Relaxed structures: Fr4AuBr3

In Fr4AuBr3, every Au atom was replaced by Cu or Ag. Each began in the structure of Fr4AuBr3, and the atoms and the lattice relaxed within its symmetry.

Fr4AuBr3 (Cmmm), relaxed in optB88-vdW (VASP):
{"group": "Cmmm", "cell": {"a": 10.413, "b": 14.705, "c": 5.196}, "sites": [["Au", "2c", 0, 0.5, 0.5], ["Br", "2d", 0, 0, 0.5], ["Br", "4e", 0.25, 0.25, 0], ["Fr", "4g", 0.2487, 0.5, 0], ["Fr", "4j", 0, 0.2511, 0.5]]}

Fr4AuBr3 (Cmmm), relaxed in r2SCAN+SOC (our DFT code):
{"group": "Cmmm", "cell": {"a": 10.517, "b": 14.851, "c": 5.247}, "sites": [["Au", "2c", 0, 0.5, 0.5], ["Br", "2d", 0, 0, 0.5], ["Br", "4e", 0.25, 0.25, 0], ["Fr", "4g", 0.2482, 0.5, 0], ["Fr", "4j", 0, 0.2513, 0.5]]}

Fr4AuBr3 (Cmmm), relaxed in MS0 (VASP):
{"group": "Cmmm", "cell": {"a": 10.525, "b": 14.864, "c": 5.252}, "sites": [["Au", "2c", 0, 0.5, 0.5], ["Br", "2d", 0, 0, 0.5], ["Br", "4e", 0.25, 0.25, 0], ["Fr", "4g", 0.2488, 0.5, 0], ["Fr", "4j", 0, 0.2511, 0.5]]}

Fr4AuBr3 (Cmmm), relaxed in r2SCANh (our DFT code):
{"group": "Cmmm", "cell": {"a": 10.545, "b": 14.892, "c": 5.262}, "sites": [["Au", "2c", 0, 0.5, 0.5], ["Br", "2d", 0, 0, 0.5], ["Br", "4e", 0.25, 0.25, 0], ["Fr", "4g", 0.2493, 0.5, 0], ["Fr", "4j", 0, 0.2508, 0.5]]}

Fr4CuBr3 (Cmmm), relaxed in optB88-vdW (VASP):
{"group": "Cmmm", "cell": {"a": 10.441, "b": 14.735, "c": 5.204}, "sites": [["Br", "2d", 0, 0, 0.5], ["Br", "4e", 0.25, 0.25, 0], ["Cu", "2c", 0, 0.5, 0.5], ["Fr", "4g", 0.2499, 0.5, 0], ["Fr", "4j", 0, 0.2504, 0.5]]}

Fr4AgBr3 (Cmmm), relaxed in optB88-vdW (VASP):
{"group": "Cmmm", "cell": {"a": 10.516, "b": 14.827, "c": 5.235}, "sites": [["Ag", "2c", 0, 0.5, 0.5], ["Br", "2d", 0, 0, 0.5], ["Br", "4e", 0.25, 0.25, 0], ["Fr", "4g", 0.2447, 0, 0], ["Fr", "4j", 0, 0.2482, 0.5]]}

Fr4AgBr3 (Cmmm), relaxed in r2SCAN+SOC (our DFT code):
{"group": "Cmmm", "cell": {"a": 10.641, "b": 15.002, "c": 5.296}, "sites": [["Ag", "2c", 0, 0.5, 0.5], ["Br", "2d", 0, 0, 0.5], ["Br", "4e", 0.25, 0.25, 0], ["Fr", "4g", 0.2444, 0, 0], ["Fr", "4j", 0, 0.248, 0.5]]}

Fr4AgBr3 (Cmmm), relaxed in MS0 (VASP):
{"group": "Cmmm", "cell": {"a": 10.653, "b": 15.013, "c": 5.297}, "sites": [["Ag", "2c", 0, 0.5, 0.5], ["Br", "2d", 0, 0, 0.5], ["Br", "4e", 0.25, 0.25, 0], ["Fr", "4g", 0.2438, 0, 0], ["Fr", "4j", 0, 0.2477, 0.5]]}

Fr4AgBr3 (Cmmm), relaxed in r2SCANh (our DFT code):
{"group": "Cmmm", "cell": {"a": 10.668, "b": 15.037, "c": 5.308}, "sites": [["Ag", "2c", 0, 0.5, 0.5], ["Br", "2d", 0, 0, 0.5], ["Br", "4e", 0.25, 0.25, 0], ["Fr", "4g", 0.2431, 0, 0], ["Fr", "4j", 0, 0.2474, 0.5]]}
